Relaxed structures from a DFT study of these cases:
- an O vacancy with added F near the interface of amorphous HfO2 on amorphous SiO2
- an O vacancy near the interface of amorphous HfO2 on amorphous SiO2

They can include metastable forms and reference structures, such as a clean host or a free molecule. Learned potentials proposed many of the starting structures, and made any amorphous part.

A periodic cell (FHf40O150Si35, charge +1), relaxed in r2SCAN:
226
Lattice="11 0 0 0 11 0 0 0 24.3671" pbc="T T T"
O 6.992 3.682 0.087
Hf 8.019 7.362 0.133
Si 7.962 2.373 0.189
Hf 3.267 10.733 0.238
O 0.763 8.668 0.508
O 1.17 3.268 0.602
O 7.007 1.249 0.947
Hf 4.328 7.596 0.896
O 9.278 2.814 1.082
Hf 10.559 4.635 1.121
O 6.237 8.023 1.247
O 1.568 0.235 1.29
Hf 10.766 10.297 1.287
O 9.033 8.721 1.397
O 8.708 5.832 1.482
Hf 7.246 10.085 1.485
O 3.946 0.869 1.889
O 3.385 9.257 1.889
O 9.034 0.15 1.983
Hf 2.193 2.066 2.079
O 0.642 5.85 2.294
O 4.14 3.373 2.532
O 3.45 6.7 2.479
Hf 5.635 1.955 2.69
O 0.194 1.515 2.948
O 5.82 10.79 2.931
O 7.364 3.009 2.989
O 0.209 9.113 2.973
Hf 9.228 1.893 3.106
O 9.811 4.125 3.232
Hf 7.896 4.974 3.206
Hf 1.655 7.638 3.223
O 7.553 9.151 3.31
Hf 9.34 8.283 3.42
O 1.532 3.442 3.514
Hf 3.716 10.442 3.512
O 5.982 5.505 3.641
Hf 4.021 5.09 3.671
O 2.521 0.975 3.939
Hf 0.367 5.01 4.32
O 8.36 6.662 4.322
O 8.184 0.598 4.37
O 10.936 7.113 4.418
O 2.762 8.751 4.489
O 5.352 1.701 4.626
O 2.201 5.969 4.592
Hf 6.677 10.112 4.854
Hf 1.113 1.931 5.031
O 10.008 2.316 5.188
O 4.687 10.193 5.235
O 3.873 3.89 5.327
O 9.289 9.088 5.322
O 7.655 4.431 5.45
O 6.164 8.182 5.454
O 4.495 6.297 5.584
O 0.296 0.129 5.708
Hf 6.569 6.228 5.718
O 1.295 3.886 5.836
O 10.205 5.292 6.027
Hf 9.212 0.328 6.089
Hf 4.149 8.386 6.147
Hf 9.871 7.315 6.235
Hf 4.47 2.21 6.345
O 2.45 1.653 6.629
Hf 9.091 3.616 6.581
Hf 2.817 5.198 6.602
O 7.307 10.656 6.703
O 8.088 6.801 7.061
O 0.507 8.043 7.131
O 8.409 1.829 7.174
Hf 0.837 10.082 7.295
O 2.79 9.723 7.381
O 4.911 0.574 7.543
O 3.225 7.033 7.492
O 5.948 2.897 7.584
O 9.805 10.316 7.789
O 0.071 3.116 7.897
O 3.462 3.71 7.938
O 5.118 8.77 7.901
O 1.298 5.533 8.003
O 5.884 5.784 8.053
Hf 6.792 0.996 8.247
Hf 1.881 2.266 8.529
O 8.851 4.261 8.49
O 0.871 0.527 8.707
Hf 1.719 7.43 8.809
Hf 7.837 6.059 8.959
Hf 4.064 10.335 8.967
Hf 5.156 4.025 9.242
Hf 10.866 4.669 9.229
O 9.849 6.528 9.22
Hf 4.949 7.377 9.339
O 3.365 1.274 9.491
O 0.476 8.976 9.563
O 6.132 10.467 9.599
O 8.465 1.155 9.661
O 3.229 8.49 9.686
O 6.982 7.629 9.794
Hf 10.098 10.853 9.761
O 3.862 5.79 9.937
O 6.006 2.222 10.043
O 1.411 3.547 10.25
O 6.911 4.653 10.193
O 1.116 6.27 10.481
Hf 8.008 2.937 10.604
O 9.104 9.3 10.672
O 9.877 3.738 10.881
Hf 10.451 7.704 10.879
O 4.021 3.631 10.989
Hf 7.091 9.372 11.015
O 10.849 0.947 11.168
O 5.168 8.337 11.287
O 3.924 10.582 11.263
Hf 4.225 1.664 11.399
Hf 2.67 5.067 11.483
O 8.992 6.679 11.844
Hf 0.303 2.66 11.918
Si 4.216 9.298 12.209
O 7.357 10.926 12.161
O 2.4 1.921 12.316
O 7.882 2.455 12.463
O 0.409 7.883 12.553
O 5.45 1.59 12.908
O 1.128 4.389 12.98
O 3.658 5.805 13.028
O 7.292 8.236 12.975
O 2.966 8.667 13.012
Si 7.014 1.212 13.076
Si 8.433 7.08 13.287
O 5.245 9.743 13.415
Si 1.906 1.455 13.832
O 0.374 1.931 13.782
O 2.081 10.883 13.946
O 7.764 5.873 14.103
Si 0.098 7.644 14.112
O 9.742 4.211 14.172
Si 6.204 8.681 14.167
O 9.492 7.82 14.268
Si 0.322 4.614 14.431
Si 4.397 6.044 14.448
O 5.42 7.318 14.45
Si 2.343 9.367 14.36
O 7.424 0.897 14.599
O 0.488 6.195 14.673
O 2.842 2.22 14.875
O 5.17 4.68 14.915
O 0.971 8.731 14.906
Si 8.442 4.72 15.03
O 7.086 9.375 15.323
O 7.237 3.691 15.379
O 3.401 9.298 15.569
O 3.392 6.387 15.69
O 0.722 3.921 15.831
Si 7.681 10.851 15.78
O 9.236 10.942 16.242
O 4.982 2.405 16.307
Si 5.749 3.854 16.301
Si 3.427 2.031 16.375
O 9.066 5.32 16.401
O 0.315 1.464 16.848
O 3.085 0.538 16.861
Si 3.347 9.979 17.034
O 6.878 0.241 17.116
Si 0.915 2.968 17.128
Si 3.995 6.235 17.198
O 4.652 4.761 17.277
O 2.513 2.934 17.366
Si 10.011 0.701 17.456
O 5.207 7.279 17.483
F 6.698 3.745 17.618
O 4.763 9.823 17.709
Si 8.897 5.717 17.959
O 2.313 9.203 17.997
O 7.532 6.495 18.148
O 9.165 1.871 18.233
Si 6.159 10.341 18.226
O 2.87 6.587 18.298
O 10.119 6.661 18.442
O 0.208 3.476 18.503
Si 6.37 7.464 18.597
O 6.959 8.977 18.585
O 10.344 10.608 18.61
O 8.829 4.428 18.909
Si 9.732 3.127 19.104
Si 2.488 7.981 19.052
O 5.929 0.24 19.53
O 1.096 7.762 19.774
Si 10.573 7.293 19.855
O 5.841 7.067 20.081
Si 9.84 10.231 20.105
O 3.588 8.379 20.194
O 9.733 8.627 20.241
O 8.386 10.834 20.445
Si 6.967 0.545 20.706
O 9.671 2.825 20.713
O 7.15 2.132 20.827
O 10.415 6.195 21.052
Si 4.665 7.55 21.084
O 10.898 10.882 21.157
Si 8.339 2.855 21.642
O 3.872 6.291 21.724
O 7.818 4.333 22.04
O 6.301 10.994 22.066
O 5.37 8.5 22.228
Si 0.407 0.324 22.611
O 0.968 1.863 22.619
Si 10.635 6.57 22.616
O 1.02 7.479 22.578
O 5.183 4.236 22.654
O 2.572 4.104 22.811
Si 3.852 5.141 22.88
Si 6.095 9.727 23.008
O 1.711 10.274 22.952
O 8.513 2.039 23.057
O 9.411 7.445 23.15
Si 6.667 4.628 23.152
Si 1.937 2.801 23.54
Si 1.577 8.649 23.503
O 6.746 6.161 23.583
O 10.754 5.322 23.663
O 10.404 0.005 23.81
O 3.164 8.6 23.848
O 7.468 9.336 23.79
O 3.048 1.787 24.162
O 3.924 5.911 24.296
O 5.221 10.237 24.305

A periodic cell (FHf40O150Si35, charge +1), relaxed in r2SCAN:
226
Lattice="11 0 0 0 11 0 0 0 24.3671" pbc="T T T"
O 6.984 3.699 0.084
Hf 7.991 7.374 0.137
Si 7.945 2.385 0.194
Hf 3.252 10.76 0.242
O 0.752 8.695 0.53
O 1.147 3.292 0.603
O 6.982 1.268 0.949
Hf 4.293 7.61 0.904
O 9.258 2.824 1.09
Hf 10.532 4.648 1.138
O 6.203 8.032 1.235
O 1.547 0.263 1.289
Hf 10.746 10.329 1.303
O 9.005 8.732 1.401
O 8.672 5.847 1.486
Hf 7.221 10.105 1.487
O 3.92 0.894 1.893
O 3.375 9.287 1.886
O 9.001 0.162 1.984
Hf 2.167 2.096 2.084
O 0.601 5.878 2.302
O 4.108 3.391 2.531
O 3.402 6.719 2.482
Hf 5.604 1.973 2.697
O 5.788 10.811 2.934
O 0.153 1.52 2.957
O 7.331 3.028 2.987
O 0.168 9.137 2.985
Hf 9.196 1.907 3.108
O 9.771 4.146 3.239
Hf 7.853 4.991 3.205
Hf 1.605 7.654 3.228
O 7.51 9.161 3.307
Hf 9.3 8.3 3.421
O 1.503 3.482 3.495
Hf 3.679 10.467 3.513
O 5.933 5.521 3.637
Hf 3.966 5.103 3.673
O 2.49 1.006 3.942
Hf 0.325 5.028 4.33
O 8.31 6.68 4.325
O 8.142 0.612 4.368
O 10.885 7.131 4.425
O 2.718 8.776 4.485
O 5.314 1.724 4.632
O 2.153 5.996 4.601
Hf 6.636 10.125 4.853
Hf 1.065 1.962 5.015
O 9.956 2.338 5.19
O 4.647 10.211 5.235
O 3.825 3.909 5.332
O 9.235 9.106 5.324
O 7.601 4.446 5.444
O 6.115 8.199 5.452
O 4.446 6.315 5.587
O 0.244 0.157 5.696
Hf 6.514 6.247 5.701
O 1.242 3.904 5.838
O 10.15 5.311 6.037
Hf 9.16 0.352 6.091
Hf 4.097 8.404 6.145
Hf 9.806 7.33 6.237
Hf 4.417 2.226 6.344
O 2.393 1.666 6.626
Hf 9.032 3.635 6.578
Hf 2.754 5.212 6.603
O 7.257 10.673 6.705
O 8.021 6.812 7.062
O 0.442 8.062 7.14
O 8.349 1.848 7.174
Hf 0.788 10.102 7.268
O 2.74 9.745 7.365
O 4.855 0.59 7.542
O 3.149 7.058 7.479
O 5.889 2.916 7.589
O 9.76 10.329 7.782
O 10.998 3.111 7.93
O 3.398 3.725 7.941
O 5.058 8.784 7.907
O 1.235 5.542 8.016
O 5.803 5.799 8.072
Hf 6.734 1.006 8.242
Hf 1.815 2.275 8.512
O 8.776 4.274 8.489
O 0.832 0.518 8.704
Hf 1.649 7.444 8.809
Hf 7.759 6.071 8.959
Hf 3.997 10.363 8.96
Hf 5.09 4.037 9.238
Hf 10.788 4.671 9.224
O 9.769 6.533 9.237
Hf 4.875 7.396 9.339
O 3.304 1.306 9.495
O 0.401 8.971 9.588
O 6.066 10.489 9.609
O 8.403 1.153 9.663
O 3.157 8.516 9.678
O 6.913 7.641 9.805
Hf 10.047 10.842 9.755
O 3.753 5.819 9.932
O 5.938 2.239 10.047
O 6.843 4.664 10.194
O 1.351 3.564 10.261
O 1.035 6.275 10.484
Hf 7.943 2.947 10.591
O 9.033 9.3 10.671
O 9.817 3.732 10.877
Hf 10.368 7.702 10.893
O 3.951 3.664 10.995
Hf 7.025 9.394 11.012
O 10.798 0.931 11.168
O 5.098 8.358 11.284
O 3.847 10.611 11.254
Hf 4.166 1.693 11.397
Hf 2.545 5.068 11.426
Hf 0.237 2.648 11.913
O 8.926 6.664 11.886
Si 4.146 9.328 12.192
O 7.333 10.918 12.203
O 2.337 1.935 12.329
O 7.83 2.469 12.451
O 0.34 7.881 12.565
O 5.405 1.579 12.894
O 0.985 4.395 12.98
O 3.465 5.953 13.005
O 7.219 8.241 12.972
O 2.898 8.685 12.991
Si 6.973 1.228 13.074
Si 8.356 7.089 13.316
O 5.179 9.788 13.392
Si 1.836 1.453 13.836
O 0.31 1.95 13.794
O 1.958 10.872 13.932
O 5.145 4.697 14.075
Si 0.018 7.637 14.12
Si 6.153 8.75 14.15
O 7.681 5.912 14.178
O 9.592 4.178 14.279
Si 4.388 6.1 14.346
O 9.418 7.855 14.279
Si 2.267 9.368 14.344
Si 0.193 4.595 14.444
O 5.332 7.415 14.474
O 7.393 0.987 14.619
O 0.365 6.179 14.681
O 2.812 2.158 14.887
O 0.928 8.692 14.92
Si 8.332 4.784 15.144
O 7.057 9.447 15.285
O 3.357 9.303 15.526
O 7.065 3.889 15.684
O 3.548 6.158 15.734
O 0.68 3.922 15.829
Si 7.684 10.9 15.762
O 9.245 10.972 16.21
Si 3.367 1.974 16.391
O 4.935 2.325 16.356
O 9.069 5.414 16.433
O 0.324 1.476 16.844
Si 5.923 3.515 16.81
O 2.994 0.494 16.906
Si 3.339 9.935 17.013
O 6.916 0.27 17.124
Si 0.903 2.987 17.127
Si 4.194 6.127 17.225
O 5.017 4.74 17.335
Si 10.026 0.699 17.444
O 2.508 2.951 17.355
O 5.289 7.292 17.482
O 4.795 9.856 17.614
Si 8.948 5.747 18.002
O 2.374 9.059 17.959
F 6.691 2.992 18.07
O 9.193 1.855 18.248
O 7.599 6.529 18.245
Si 6.164 10.361 18.206
O 3.042 6.448 18.319
O 0.213 3.486 18.513
O 10.2 6.64 18.47
Si 6.414 7.49 18.632
O 6.969 9.01 18.594
O 10.365 10.593 18.584
O 8.816 4.407 18.87
Si 2.59 7.856 19.028
Si 9.738 3.124 19.111
O 5.92 0.246 19.517
O 1.216 7.61 19.777
Si 10.665 7.265 19.88
O 5.893 7.072 20.113
Si 9.873 10.233 20.09
O 3.659 8.358 20.157
O 9.866 8.628 20.244
O 8.391 10.787 20.408
Si 6.983 0.523 20.684
O 9.675 2.846 20.721
O 7.177 2.106 20.816
O 10.427 6.185 21.077
Si 4.699 7.545 21.1
O 10.89 10.933 21.148
Si 8.337 2.855 21.645
O 3.882 6.294 21.723
O 7.792 4.329 22.023
O 6.313 10.982 22.044
O 5.365 8.504 22.252
Si 0.388 0.347 22.617
O 0.945 1.887 22.627
Si 10.615 6.588 22.638
O 0.992 7.509 22.595
O 5.164 4.234 22.662
O 2.551 4.125 22.809
Si 3.84 5.149 22.885
Si 6.086 9.743 23.014
O 1.691 10.295 22.956
O 8.506 2.05 23.065
Si 6.653 4.635 23.145
O 9.38 7.462 23.147
Si 1.917 2.824 23.544
Si 1.556 8.676 23.52
O 6.735 6.17 23.564
O 10.731 5.345 23.687
O 10.384 0.012 23.811
O 7.454 9.356 23.803
O 3.146 8.62 23.851
O 3.031 1.813 24.16
O 3.906 5.923 24.298
O 5.206 10.278 24.292

A periodic cell (FHf40O150Si35, net moment 1 μB), relaxed in r2SCAN:
226
Lattice="11 0 0 0 11 0 0 0 24.3671" pbc="T T T"
O 6.997 3.705 0.073
Si 7.949 2.385 0.193
Hf 8.005 7.366 0.158
Hf 3.284 10.782 0.224
O 1.174 3.287 0.573
O 0.774 8.752 0.584
O 6.973 1.274 0.933
Hf 4.295 7.619 0.904
O 9.265 2.815 1.086
Hf 10.557 4.628 1.155
O 6.21 8.019 1.228
O 1.604 0.291 1.269
O 9.001 8.73 1.41
Hf 10.783 10.423 1.39
O 8.681 5.841 1.496
Hf 7.222 10.1 1.483
O 3.95 0.912 1.871
O 3.411 9.303 1.874
O 8.966 0.161 1.984
Hf 2.196 2.123 2.075
O 0.612 5.885 2.286
O 4.12 3.397 2.522
O 3.403 6.725 2.473
Hf 5.613 1.973 2.7
O 0.12 1.407 2.913
O 5.795 10.812 2.932
O 7.334 3.033 2.978
O 0.161 9.156 3.011
Hf 9.197 1.899 3.112
O 9.777 4.138 3.235
Hf 7.863 4.988 3.22
Hf 1.588 7.65 3.216
O 7.497 9.149 3.305
O 1.477 3.477 3.413
Hf 9.294 8.3 3.417
Hf 3.686 10.475 3.502
O 5.939 5.52 3.636
Hf 3.968 5.106 3.675
O 2.504 1.026 3.923
Hf 0.347 5.003 4.335
O 8.309 6.683 4.338
O 8.134 0.608 4.367
O 10.879 7.119 4.409
O 2.713 8.778 4.462
O 5.316 1.714 4.633
O 2.152 5.998 4.588
Hf 6.632 10.115 4.854
Hf 1.078 1.988 4.998
O 9.958 2.333 5.173
O 4.643 10.198 5.223
O 3.838 3.904 5.321
O 9.233 9.111 5.318
O 7.608 4.439 5.447
O 6.108 8.188 5.45
O 4.44 6.306 5.578
O 0.248 0.172 5.694
Hf 6.503 6.237 5.705
O 1.233 3.891 5.826
O 10.141 5.314 6.035
Hf 9.162 0.349 6.081
Hf 4.08 8.387 6.13
Hf 9.791 7.317 6.223
Hf 4.412 2.222 6.341
O 2.387 1.659 6.615
Hf 9.049 3.628 6.58
Hf 2.712 5.175 6.587
O 7.258 10.66 6.703
O 8.01 6.814 7.066
O 0.422 8.052 7.138
O 8.337 1.843 7.156
Hf 0.785 10.093 7.247
O 2.737 9.74 7.342
O 3.102 7.046 7.444
O 4.851 0.579 7.531
O 5.88 2.909 7.588
O 9.76 10.328 7.773
O 3.384 3.71 7.936
O 5.042 8.762 7.894
O 10.955 3.061 8.003
O 1.214 5.518 8.034
O 5.788 5.792 8.066
Hf 6.73 0.996 8.228
Hf 1.787 2.265 8.497
O 8.751 4.262 8.487
O 0.848 0.48 8.705
Hf 1.631 7.423 8.804
Hf 3.981 10.36 8.94
Hf 7.745 6.056 8.953
Hf 5.072 4.029 9.231
Hf 10.774 4.642 9.232
O 9.743 6.51 9.261
Hf 4.861 7.39 9.338
O 3.292 1.301 9.49
O 0.382 8.95 9.594
O 6.056 10.47 9.596
O 8.393 1.137 9.654
O 3.143 8.508 9.662
Hf 10.049 10.819 9.745
O 6.896 7.621 9.816
O 3.737 5.812 9.915
O 5.926 2.224 10.042
O 6.827 4.651 10.191
O 1.343 3.55 10.272
O 1.021 6.278 10.501
Hf 7.932 2.933 10.577
O 9.017 9.282 10.661
O 9.799 3.718 10.893
Hf 10.357 7.684 10.901
O 3.949 3.663 11
Hf 7.013 9.383 11.001
O 10.786 0.913 11.165
O 3.842 10.606 11.242
O 5.082 8.35 11.29
Hf 4.158 1.69 11.379
Hf 2.532 5.076 11.43
Hf 0.231 2.634 11.902
O 8.932 6.644 11.929
Si 4.135 9.332 12.189
O 7.321 10.902 12.197
O 2.333 1.916 12.331
O 7.814 2.454 12.439
O 0.316 7.917 12.577
O 5.39 1.568 12.889
O 0.968 4.38 12.973
O 3.394 5.961 12.993
O 7.216 8.228 12.983
O 2.881 8.714 12.994
Si 6.957 1.214 13.06
Si 8.35 7.079 13.35
O 5.171 9.79 13.389
Si 1.83 1.459 13.84
O 0.303 1.951 13.794
O 1.941 10.883 13.987
O 5.2 4.717 14.086
Si 0.011 7.64 14.128
Si 6.135 8.741 14.142
O 7.671 5.908 14.227
O 9.585 4.173 14.292
Si 4.34 6.105 14.294
O 9.41 7.848 14.314
Si 0.187 4.589 14.433
O 5.301 7.408 14.443
Si 2.259 9.371 14.355
O 7.387 0.971 14.606
O 0.365 6.174 14.665
O 2.811 2.18 14.883
O 0.929 8.682 14.939
Si 8.346 4.778 15.182
O 7.03 9.437 15.292
O 3.355 9.297 15.536
O 3.54 6.142 15.712
O 0.68 3.921 15.822
O 7.128 3.86 15.772
Si 7.66 10.893 15.757
O 9.218 10.957 16.231
Si 3.368 1.988 16.384
O 4.934 2.344 16.356
O 9.118 5.437 16.44
O 0.306 1.474 16.842
Si 5.938 3.513 16.842
O 3 0.504 16.893
Si 3.327 9.943 17.015
O 6.877 0.281 17.108
Si 0.892 2.985 17.118
Si 4.202 6.138 17.193
O 5.029 4.756 17.327
Si 10.01 0.699 17.449
O 2.497 2.949 17.357
O 5.304 7.3 17.443
O 4.77 9.854 17.645
Si 8.965 5.76 18.004
O 2.352 9.078 17.963
F 6.626 2.978 18.144
O 9.171 1.861 18.24
O 7.617 6.553 18.223
Si 6.149 10.371 18.204
O 3.055 6.473 18.292
O 0.196 3.487 18.501
O 10.216 6.636 18.497
Si 6.419 7.501 18.603
O 6.97 9.023 18.574
O 10.366 10.612 18.603
O 8.801 4.414 18.862
Si 2.596 7.868 19.02
Si 9.721 3.129 19.101
O 5.917 0.251 19.519
O 1.237 7.605 19.791
Si 10.684 7.265 19.904
O 5.896 7.077 20.081
O 3.673 8.371 20.14
Si 9.873 10.238 20.107
O 9.885 8.632 20.252
O 8.381 10.775 20.403
Si 6.981 0.521 20.687
O 9.67 2.849 20.71
O 7.179 2.103 20.817
O 10.454 6.189 21.101
Si 4.71 7.55 21.081
O 10.863 10.938 21.185
Si 8.338 2.857 21.645
O 3.893 6.297 21.697
O 7.795 4.332 22.011
O 6.314 10.979 22.045
O 5.38 8.503 22.231
Si 0.385 0.357 22.647
O 0.952 1.893 22.61
O 0.99 7.523 22.645
O 5.173 4.245 22.652
Si 10.624 6.59 22.667
O 2.56 4.134 22.779
Si 3.847 5.16 22.868
Si 6.106 9.731 23.011
O 1.688 10.304 22.96
O 8.512 2.053 23.061
Si 6.662 4.643 23.141
O 9.381 7.459 23.152
Si 1.94 2.824 23.516
O 6.746 6.176 23.554
Si 1.552 8.701 23.561
O 10.733 5.34 23.701
O 3.152 8.636 23.848
O 7.473 9.344 23.792
O 10.406 0.049 23.866
O 3.074 1.816 24.095
O 3.904 5.938 24.277
O 5.234 10.262 24.293

A periodic cell (FHf40O150Si35, charge -1), relaxed in r2SCAN:
226
Lattice="11 0 0 0 11 0 0 0 24.3671" pbc="T T T"
Si 7.979 2.382 0.126
O 6.985 3.676 0.055
Hf 7.975 7.364 0.139
Hf 3.222 10.784 0.227
O 0.683 8.712 0.487
O 1.134 3.312 0.601
O 7.021 1.258 0.901
Hf 4.275 7.646 0.875
O 9.275 2.826 1.057
Hf 10.537 4.682 1.106
O 6.189 8.04 1.234
O 1.533 0.28 1.281
Hf 10.742 10.34 1.294
O 8.996 8.727 1.407
O 8.672 5.846 1.474
Hf 7.241 10.116 1.486
O 3.924 0.907 1.87
O 3.347 9.299 1.883
O 9.012 0.165 1.996
Hf 2.168 2.127 2.082
O 0.606 5.917 2.271
O 4.166 3.404 2.497
O 3.423 6.74 2.473
Hf 5.631 1.979 2.672
O 5.804 10.823 2.915
O 0.176 1.552 2.978
O 7.353 3.031 2.971
O 0.183 9.142 2.972
Hf 9.232 1.926 3.093
O 9.798 4.16 3.215
Hf 7.867 4.991 3.201
Hf 1.627 7.666 3.228
O 7.531 9.185 3.32
O 1.595 3.553 3.424
Hf 9.32 8.312 3.436
Hf 3.69 10.49 3.501
O 5.947 5.52 3.621
Hf 3.971 5.096 3.653
O 2.522 1.039 3.94
Hf 0.369 5.029 4.317
O 8.315 6.69 4.315
O 8.174 0.635 4.371
O 10.903 7.137 4.429
O 2.727 8.802 4.483
O 5.345 1.726 4.617
O 2.178 6.028 4.593
Hf 6.656 10.157 4.856
Hf 1.102 2.035 5.006
O 9.976 2.377 5.196
O 4.665 10.221 5.216
O 3.876 3.921 5.321
O 9.273 9.108 5.338
O 7.614 4.451 5.435
O 6.143 8.222 5.45
O 4.474 6.332 5.577
O 0.274 0.213 5.693
Hf 6.536 6.266 5.686
O 1.258 3.924 5.823
O 10.159 5.327 6.021
Hf 9.191 0.392 6.095
Hf 4.116 8.414 6.134
Hf 4.45 2.238 6.337
Hf 9.833 7.328 6.263
O 2.425 1.69 6.631
Hf 9.051 3.669 6.577
Hf 2.756 5.194 6.582
O 7.29 10.696 6.704
O 8.034 6.806 7.07
O 0.481 8.094 7.129
O 8.372 1.876 7.18
Hf 0.833 10.136 7.237
O 2.78 9.761 7.331
O 4.88 0.606 7.535
O 3.189 7.046 7.486
O 5.913 2.93 7.593
O 9.811 10.371 7.783
O 5.079 8.806 7.886
O 0.027 3.073 8.038
O 3.426 3.74 7.951
O 1.251 5.546 7.988
O 5.836 5.795 8.105
Hf 6.758 1.031 8.247
Hf 1.846 2.289 8.527
O 8.813 4.297 8.495
O 0.923 0.489 8.72
Hf 1.665 7.443 8.784
Hf 7.806 6.083 8.998
Hf 4.018 10.383 8.953
O 9.841 6.577 9.144
Hf 10.841 4.668 9.235
Hf 5.12 4.045 9.259
Hf 4.886 7.404 9.305
O 3.353 1.331 9.524
O 3.165 8.536 9.646
O 0.43 8.976 9.61
O 6.081 10.504 9.591
O 8.433 1.149 9.668
O 6.918 7.68 9.749
Hf 10.109 10.849 9.761
O 3.796 5.831 9.973
O 5.98 2.248 10.056
O 6.885 4.662 10.212
O 1.402 3.591 10.315
O 1.069 6.266 10.44
Hf 7.989 2.938 10.609
O 9.076 9.31 10.683
O 9.842 3.765 10.91
Hf 10.407 7.68 10.855
O 4.003 3.683 11.043
Hf 7.049 9.39 10.973
O 10.825 0.99 11.15
O 5.098 8.366 11.244
O 3.883 10.622 11.268
Hf 4.178 1.704 11.43
Hf 2.604 5.112 11.483
O 8.849 6.612 11.641
Hf 0.278 2.697 11.951
Si 4.15 9.314 12.182
O 7.32 10.883 12.195
O 2.364 1.956 12.377
O 7.873 2.424 12.463
O 0.392 7.587 12.533
O 5.439 1.581 12.918
O 7.199 8.147 12.862
O 2.859 8.703 12.937
Si 7 1.189 13.085
O 0.96 4.389 13.112
O 3.466 5.901 13.084
Si 8.311 6.946 13.114
O 5.177 9.694 13.412
O 0.308 1.927 13.803
Si 1.839 1.456 13.88
O 7.64 5.707 13.883
O 1.99 10.878 13.944
Si 0.018 7.504 14.093
O 9.4 7.654 14.084
Si 6.173 8.623 14.096
Si 2.216 9.349 14.302
O 5.39 7.269 14.432
Si 4.325 6.024 14.451
O 7.423 0.896 14.613
O 9.638 4.257 14.562
Si 0.255 4.569 14.634
O 5.039 4.585 14.682
O 0.817 8.719 14.781
O 2.824 2.143 14.93
O 0.441 6.166 14.874
Si 8.298 4.944 15.179
O 7.125 9.316 15.187
O 3.267 9.204 15.509
Si 7.751 10.757 15.702
O 7.214 3.924 15.838
O 3.535 6.322 15.852
O 0.757 3.828 15.975
Si 5.599 3.872 16.044
O 9.324 10.759 16.087
O 5.014 2.376 16.256
O 8.656 6.105 16.261
Si 3.458 1.945 16.409
O 0.438 1.268 16.696
O 3.284 0.426 16.882
Si 3.438 9.849 16.977
O 6.985 0.065 17.076
Si 0.921 2.77 17.237
Si 10.068 0.605 17.289
O 4.944 4.667 17.31
Si 4.257 6.138 17.306
O 2.55 2.789 17.439
O 4.914 9.569 17.491
O 5.543 7.085 17.564
O 9.112 1.768 17.849
Si 9.042 5.976 17.835
O 9.588 4.521 18.032
O 2.446 9.118 18.016
Si 6.229 10.168 18.156
O 10.183 7.017 18.331
O 3.173 6.541 18.439
O 10.348 10.595 18.547
O 0.177 2.941 18.639
O 7.067 8.869 18.664
Si 9.42 3.086 18.829
O 7.763 6.311 18.751
Si 6.55 7.332 18.804
F 7.766 3.384 18.954
Si 2.628 7.931 19.105
O 5.893 0.131 19.399
Si 10.645 7.399 19.828
O 1.222 7.672 19.781
Si 9.845 10.327 20.058
O 5.86 7.067 20.245
O 3.651 8.431 20.283
O 9.882 8.737 20.325
O 8.352 10.864 20.346
O 9.475 2.843 20.519
Si 6.88 0.452 20.629
O 6.932 2.005 20.972
O 10.385 6.263 20.983
O 10.835 0.043 21.128
Si 4.647 7.527 21.191
Si 8.21 2.842 21.514
O 3.782 6.269 21.72
O 7.672 4.316 21.942
O 6.197 10.747 21.907
O 5.302 8.351 22.451
Si 0.327 0.394 22.604
O 0.891 1.924 22.636
Si 10.569 6.606 22.566
O 0.943 7.54 22.558
O 5.101 4.239 22.709
O 2.495 4.14 22.811
Si 3.779 5.153 22.902
O 1.63 10.329 22.927
O 8.526 2.105 22.985
Si 6.045 9.67 23.046
Si 6.615 4.615 23.13
O 9.326 7.45 23.111
Si 1.878 2.836 23.54
Si 1.496 8.712 23.484
O 10.708 5.369 23.634
O 6.726 6.137 23.594
O 10.343 0.042 23.813
O 3.079 8.664 23.848
O 7.443 9.361 23.813
O 3.007 1.826 24.134
O 3.845 5.954 24.299
O 5.179 10.28 24.294
